Relaxed crystal structures

CsTlTe (Pnma), relaxed in r2SCAN:
{"group": "Pnma", "cell": {"a": 8.744, "b": 5.089, "c": 11.88}, "sites": [["Cs", "4c", 0.022, 0.25, 0.6899], ["Tl", "4c", 0.1556, 0.25, 0.0752], ["Te", "4c", 0.7909, 0.25, 0.089]]}

KSiTe (Fm-3), relaxed in r2SCAN+rVV10:
{"group": "Fm-3", "cell": {"a": 20.021}, "sites": [["K", "48h", 0, 0.2366, 0.1495], ["K", "32f", 0.3435, 0.3435, 0.3435], ["Si", "32f", 0.097, 0.097, 0.097], ["Si", "48h", 0, 0.0602, 0.1577], ["Te", "32f", 0.1687, 0.1687, 0.1687], ["Te", "48h", 0, 0.1022, 0.2751]]}

CsAgTe (R-3), relaxed in r2SCAN+rVV10:
{"group": "R-3", "cell": {"a": 15.976, "c": 9.689}, "sites": [["Cs", "18f", 0.2153, 0.9389, 0.5996], ["Ag", "18f", 0.0992, -0.0162, 0.8826], ["Te", "18f", 0.1731, -0.0281, 0.1989]]}

CsAgTe (P-1), no spin, relaxed in r2SCAN+rVV10:
{"group": "P-1", "cell": {"a": 9.653, "b": 9.753, "c": 9.69, "alpha": 110.63, "beta": 109.69, "gamma": 109.09}, "sites": [["Cs", "2i", 0.8385, 0.3258, 0.6689], ["Cs", "2i", 0.6669, 0.8166, 0.3582], ["Cs", "2i", 0.3629, 0.6892, 0.8493], ["Te", "2i", 0.393, 0.0198, 0.2555], ["Te", "2i", 0.243, 0.3815, 0.0271], ["Te", "2i", 0.04, 0.2836, 0.3759], ["Ag", "2i", 0.2414, 0.2108, 0.2253], ["Ag", "2i", 0.0925, 0.0433, -0.1543], ["Ag", "2i", -0.0676, 0.183, 0.0164]]}

CsAgTe (P-1), relaxed in r2SCAN+rVV10:
{"group": "P-1", "cell": {"a": 9.654, "b": 9.754, "c": 9.691, "alpha": 110.63, "beta": 109.71, "gamma": 109.11}, "sites": [["Cs", "2i", 0.8386, 0.3258, 0.669], ["Cs", "2i", 0.6671, 0.8169, 0.3583], ["Cs", "2i", 0.363, 0.6894, 0.8495], ["Te", "2i", 0.393, 0.0199, 0.2557], ["Te", "2i", 0.2431, 0.3815, 0.0272], ["Te", "2i", 0.0401, 0.2837, 0.376], ["Ag", "2i", 0.2415, 0.2109, 0.2253], ["Ag", "2i", 0.0924, 0.0432, -0.1543], ["Ag", "2i", -0.0675, 0.1831, 0.0165]]}

CsAuTe (R-3), relaxed in r2SCAN+rVV10:
{"group": "R-3", "cell": {"a": 15.987, "c": 10.302}, "sites": [["Cs", "18f", 0.2271, 0.9198, 0.5728], ["Au", "18f", 0.1099, 0.0002, 0.7945], ["Te", "18f", 0.1883, 0.0001, 0.2136]]}

CsAgTe (Pmma), no spin, relaxed in r2SCAN+rVV10:
{"group": "Pmma", "cell": {"a": 5.911, "b": 5.245, "c": 7.678}, "sites": [["Cs", "2e", 0.25, 0, 0.3113], ["Ag", "2b", 0, 0.5, 0], ["Te", "2f", 0.25, 0.5, 0.7137]]}

CsCuTe (R-3), relaxed in r2SCAN:
{"group": "R-3", "cell": {"a": 15.613, "c": 9.632}, "sites": [["Cs", "18f", 0.2159, 0.9442, 0.6089], ["Cu", "18f", 0.0876, -0.0169, 0.8979], ["Te", "18f", 0.1601, -0.0307, 0.1893]]}

RbAgTe (P-1), relaxed in r2SCAN+rVV10:
{"group": "P-1", "cell": {"a": 9.337, "b": 9.451, "c": 9.398, "alpha": 110.78, "beta": 109.41, "gamma": 108.71}, "sites": [["Rb", "2i", 0.8375, 0.3258, 0.6723], ["Rb", "2i", 0.6671, 0.8113, 0.3625], ["Rb", "2i", 0.3661, 0.6955, 0.8507], ["Te", "2i", 0.4033, 0.0184, 0.2602], ["Te", "2i", 0.2483, 0.3896, 0.0214], ["Te", "2i", 0.0427, 0.2953, 0.3861], ["Ag", "2i", 0.2479, 0.2165, 0.2289], ["Ag", "2i", 0.0948, 0.0419, -0.1608], ["Ag", "2i", -0.069, 0.1893, 0.0161]]}
